Relaxed structures: Pb(001) on BeO(10−10) (wurtzite structure)

The metal film is strained to fit the substrate, and the learned potential PET-MAD placed it. DFT then relaxed the substrate's upper half and the film's two nearest planes, with the rest of the film rigid.

The interface (64 Be, 64 O and 32 Pb atoms), relaxed in r2SCAN+rVV10:
160
Lattice="5.3734 4.3624 0 -10.7467 8.7249 0 0 0 29.7407" pbc="T T F"
O -0.001 2.053 5.5
O -5.374 6.415 5.5
O -2.688 6.415 5.5
O -0.001 6.415 5.5
O 2.686 6.415 5.5
O -8.061 10.778 5.5
O -5.374 10.778 5.5
O -2.688 10.778 5.5
Be -2.687 3.52 5.75
Be 0 3.52 5.75
Be 2.686 3.52 5.75
Be -8.06 7.883 5.75
Be -5.374 7.883 5.75
Be -2.687 7.883 5.75
Be -0.001 7.883 5.75
Be -5.374 12.245 5.75
Be -1.344 1.495 6.079
Be 1.343 1.495 6.079
Be -6.717 5.857 6.079
Be -4.031 5.857 6.079
Be -1.344 5.857 6.079
Be 1.343 5.857 6.079
Be -6.717 10.22 6.079
Be -4.031 10.22 6.079
O -4.031 4.211 6.15
O -1.344 4.211 6.15
O 1.342 4.211 6.15
O 4.029 4.211 6.15
O -9.404 8.573 6.15
O -6.718 8.573 6.15
O -4.031 8.573 6.15
O -1.344 8.573 6.15
O -1.343 1.653 7.819
O 1.343 1.653 7.819
Be -4.03 4.408 7.84
Be -1.344 4.408 7.84
Be 1.343 4.408 7.84
Be 4.03 4.408 7.84
O -6.717 6.016 7.819
O -4.03 6.016 7.819
O -1.344 6.016 7.819
O 1.343 6.016 7.819
Be -9.404 8.771 7.84
Be -6.717 8.771 7.84
Be -4.03 8.771 7.84
Be -1.344 8.771 7.84
O -6.717 10.378 7.819
O -4.03 10.378 7.819
Be -2.687 2.186 8.544
Be 0 2.186 8.544
Be 2.687 2.186 8.544
O -2.687 3.834 8.544
O 0 3.834 8.544
O 2.687 3.834 8.544
Be -8.06 6.549 8.544
Be -5.373 6.549 8.544
Be -2.687 6.549 8.544
Be 0 6.549 8.544
O -8.06 8.196 8.544
O -5.373 8.196 8.544
O -2.687 8.196 8.544
O 0 8.196 8.544
Be -5.373 10.911 8.544
O -5.373 12.559 8.544
Be 0.001 0.006 10.142
O 0 1.651 10.141
Be -5.373 4.369 10.142
Be -2.686 4.368 10.141
Be 0.001 4.369 10.142
Be 2.687 4.368 10.141
O -5.374 6.013 10.141
O -2.687 6.013 10.142
O 0 6.013 10.141
O 2.687 6.013 10.142
Be -8.06 8.73 10.141
Be -5.373 8.731 10.142
Be -2.686 8.73 10.141
O -8.06 10.375 10.142
O -5.373 10.375 10.141
O -2.687 10.375 10.142
Be -1.342 2.222 10.837
Be 1.342 2.222 10.836
O -4.029 3.832 10.848
O -1.343 3.831 10.849
O 1.344 3.831 10.849
O 4.031 3.831 10.848
Be -6.717 6.584 10.836
Be -4.031 6.583 10.836
Be -1.343 6.585 10.837
Be 1.343 6.585 10.835
O -9.403 8.193 10.85
O -6.717 8.194 10.849
O -4.029 8.193 10.848
O -1.343 8.194 10.849
Be -6.716 10.946 10.836
Be -4.031 10.946 10.838
O -1.342 2.037 12.533
O 1.343 2.036 12.531
O -6.718 6.398 12.53
O -4.03 6.398 12.53
O -1.343 6.399 12.532
O 1.344 6.399 12.528
O -6.716 10.761 12.531
O -4.03 10.761 12.534
Be -4.029 3.682 12.594
Be -1.342 3.68 12.594
Be 1.342 3.68 12.596
Be 4.035 3.68 12.591
Be -9.406 8.043 12.595
Be -6.714 8.042 12.594
Be -4.031 8.044 12.587
Be -1.342 8.042 12.598
Be 2.687 5.721 12.945
Be -8.06 10.083 12.945
Be 0.001 1.357 12.967
Be -5.373 5.72 12.958
Be -2.688 5.718 12.951
Be 0.001 5.719 12.954
Be -5.374 10.082 12.968
Be -2.687 10.08 12.951
O -2.685 4.242 13.168
O 0 4.243 13.167
O 2.689 4.243 13.164
O -8.059 8.606 13.169
O -5.372 8.601 13.163
O -2.688 8.604 13.169
O 0.001 8.604 13.167
O -5.373 12.966 13.169
Pb -1.473 4.97 16.327
Pb -3.499 7.656 16.325
Pb -8.19 8.228 16.342
Pb 0.542 2.216 16.422
Pb 3.225 4.414 16.354
Pb -6.165 5.551 16.357
Pb 1.2 7.115 16.376
Pb -5.497 10.436 16.423
Pb -1.824 2.504 18.712
Pb 0.869 4.692 18.698
Pb -3.819 5.231 18.681
Pb -1.156 7.413 18.674
Pb -5.838 7.957 18.691
Pb -3.138 10.139 18.707
Pb -7.85 10.689 18.737
Pb -5.162 12.873 18.723
Pb 0.536 2.229 21.402
Pb 3.223 4.41 21.402
Pb -1.479 4.955 21.402
Pb -6.181 5.5 21.402
Pb 1.208 7.136 21.402
Pb -3.494 7.682 21.402
Pb -8.196 8.227 21.402
Pb -5.509 10.408 21.402
Pb -1.815 2.501 23.878
Pb 0.872 4.682 23.878
Pb -3.83 5.228 23.878
Pb -1.143 7.409 23.878
Pb -5.845 7.954 23.878
Pb -3.158 10.135 23.878
Pb -7.86 10.681 23.878
Pb -5.173 12.862 23.878

The strained film alone (32 Pb atoms), relaxed in r2SCAN+rVV10:
32
Lattice="5.3734 4.3624 0 -10.7467 8.7249 0 0 0 29.7407" pbc="T T F"
Pb -1.473 4.97 16.327
Pb -3.499 7.656 16.325
Pb -8.19 8.228 16.342
Pb 0.542 2.216 16.422
Pb 3.225 4.414 16.354
Pb -6.165 5.551 16.357
Pb 1.2 7.115 16.376
Pb -5.497 10.436 16.423
Pb -1.824 2.504 18.712
Pb 0.869 4.692 18.698
Pb -3.819 5.231 18.681
Pb -1.156 7.413 18.674
Pb -5.838 7.957 18.691
Pb -3.138 10.139 18.707
Pb -7.85 10.689 18.737
Pb -5.162 12.873 18.723
Pb 0.536 2.229 21.402
Pb 3.223 4.41 21.402
Pb -1.479 4.955 21.402
Pb -6.181 5.5 21.402
Pb 1.208 7.136 21.402
Pb -3.494 7.682 21.402
Pb -8.196 8.227 21.402
Pb -5.509 10.408 21.402
Pb -1.815 2.501 23.878
Pb 0.872 4.682 23.878
Pb -3.83 5.228 23.878
Pb -1.143 7.409 23.878
Pb -5.845 7.954 23.878
Pb -3.158 10.135 23.878
Pb -7.86 10.681 23.878
Pb -5.173 12.862 23.878

The substrate's slab alone (64 Be and 64 O atoms), relaxed in r2SCAN+rVV10:
128
Lattice="5.3734 4.3624 0 -10.7467 8.7249 0 0 0 29.7407" pbc="T T F"
O -0.001 2.053 5.5
O -5.374 6.415 5.5
O -2.688 6.415 5.5
O -0.001 6.415 5.5
O 2.686 6.415 5.5
O -8.061 10.778 5.5
O -5.374 10.778 5.5
O -2.688 10.778 5.5
Be -2.687 3.52 5.75
Be 0 3.52 5.75
Be 2.686 3.52 5.75
Be -8.06 7.883 5.75
Be -5.374 7.883 5.75
Be -2.687 7.883 5.75
Be -0.001 7.883 5.75
Be -5.374 12.245 5.75
Be -1.344 1.495 6.079
Be 1.343 1.495 6.079
Be -6.717 5.857 6.079
Be -4.031 5.857 6.079
Be -1.344 5.857 6.079
Be 1.343 5.857 6.079
Be -6.717 10.22 6.079
Be -4.031 10.22 6.079
O -4.031 4.211 6.15
O -1.344 4.211 6.15
O 1.342 4.211 6.15
O 4.029 4.211 6.15
O -9.404 8.573 6.15
O -6.718 8.573 6.15
O -4.031 8.573 6.15
O -1.344 8.573 6.15
O -1.343 1.653 7.819
O 1.343 1.653 7.819
Be -4.03 4.408 7.84
Be -1.344 4.408 7.84
Be 1.343 4.408 7.84
Be 4.03 4.408 7.84
O -6.717 6.016 7.819
O -4.03 6.016 7.819
O -1.344 6.016 7.819
O 1.343 6.016 7.819
Be -9.404 8.771 7.84
Be -6.717 8.771 7.84
Be -4.03 8.771 7.84
Be -1.344 8.771 7.84
O -6.717 10.378 7.819
O -4.03 10.378 7.819
Be -2.687 2.186 8.544
Be 0 2.186 8.544
Be 2.687 2.186 8.544
O -2.687 3.834 8.544
O 0 3.834 8.544
O 2.687 3.834 8.544
Be -8.06 6.549 8.544
Be -5.373 6.549 8.544
Be -2.687 6.549 8.544
Be 0 6.549 8.544
O -8.06 8.196 8.544
O -5.373 8.196 8.544
O -2.687 8.196 8.544
O 0 8.196 8.544
Be -5.373 10.911 8.544
O -5.373 12.559 8.544
Be -0.003 0.004 10.136
O -0.003 1.651 10.136
Be -5.376 4.367 10.136
Be -2.689 4.367 10.136
Be -0.003 4.367 10.136
Be 2.684 4.367 10.136
O -5.376 6.013 10.136
O -2.689 6.013 10.136
O -0.003 6.013 10.136
O 2.684 6.013 10.136
Be -8.063 8.729 10.136
Be -5.376 8.729 10.136
Be -2.689 8.729 10.136
O -8.063 10.376 10.136
O -5.376 10.376 10.136
O -2.689 10.376 10.136
Be -1.346 2.225 10.828
Be 1.341 2.225 10.828
O -4.033 3.831 10.845
O -1.346 3.831 10.845
O 1.341 3.831 10.845
O 4.027 3.831 10.845
Be -6.72 6.587 10.828
Be -4.033 6.587 10.828
Be -1.346 6.587 10.828
Be 1.341 6.587 10.828
O -9.406 8.193 10.845
O -6.719 8.193 10.845
O -4.033 8.193 10.845
O -1.346 8.193 10.845
Be -6.72 10.95 10.828
Be -4.033 10.95 10.828
O -1.347 2.026 12.523
O 1.34 2.027 12.523
O -6.72 6.389 12.523
O -4.034 6.389 12.523
O -1.347 6.389 12.523
O 1.34 6.389 12.523
O -6.72 10.751 12.523
O -4.034 10.751 12.523
Be -4.034 3.671 12.6
Be -1.347 3.671 12.6
Be 1.34 3.671 12.6
Be 4.026 3.671 12.6
Be -9.407 8.033 12.6
Be -6.72 8.033 12.6
Be -4.034 8.033 12.6
Be -1.347 8.033 12.6
Be -0.004 1.335 12.916
Be -5.377 5.698 12.916
Be -2.691 5.698 12.916
Be -0.004 5.698 12.916
Be 2.683 5.698 12.916
Be -8.064 10.06 12.916
Be -5.377 10.06 12.916
Be -2.691 10.06 12.916
O -2.691 4.232 13.167
O -0.004 4.232 13.167
O 2.683 4.232 13.167
O -8.064 8.594 13.167
O -5.377 8.594 13.167
O -2.691 8.594 13.167
O -0.004 8.594 13.167
O -5.377 12.957 13.167

The strained film alone (32 Pb atoms), relaxed in r2SCAN+rVV10:
32
Lattice="5.3734 4.3624 0 -10.7467 8.7249 0 0 0 29.7407" pbc="T T F"
Pb 0.526 2.272 15.312
Pb 3.212 4.453 15.312
Pb -1.489 4.998 15.312
Pb -6.191 5.544 15.312
Pb 1.197 7.18 15.312
Pb -3.504 7.725 15.312
Pb -8.206 8.27 15.312
Pb -5.519 10.451 15.312
Pb -1.825 2.545 17.659
Pb 0.862 4.726 17.659
Pb -3.84 5.271 17.659
Pb -1.153 7.453 17.659
Pb -5.855 7.998 17.659
Pb -3.168 10.179 17.659
Pb -7.87 10.724 17.659
Pb -5.183 12.905 17.659
Pb 0.527 2.275 20.366
Pb 3.213 4.456 20.366
Pb -1.488 5.001 20.366
Pb -6.19 5.546 20.366
Pb 1.198 7.182 20.366
Pb -3.503 7.728 20.366
Pb -8.205 8.273 20.366
Pb -5.518 10.454 20.366
Pb -1.824 2.547 22.843
Pb 0.863 4.728 22.843
Pb -3.839 5.274 22.843
Pb -1.152 7.455 22.843
Pb -5.854 8 22.843
Pb -3.167 10.181 22.843
Pb -7.869 10.727 22.843
Pb -5.182 12.908 22.843
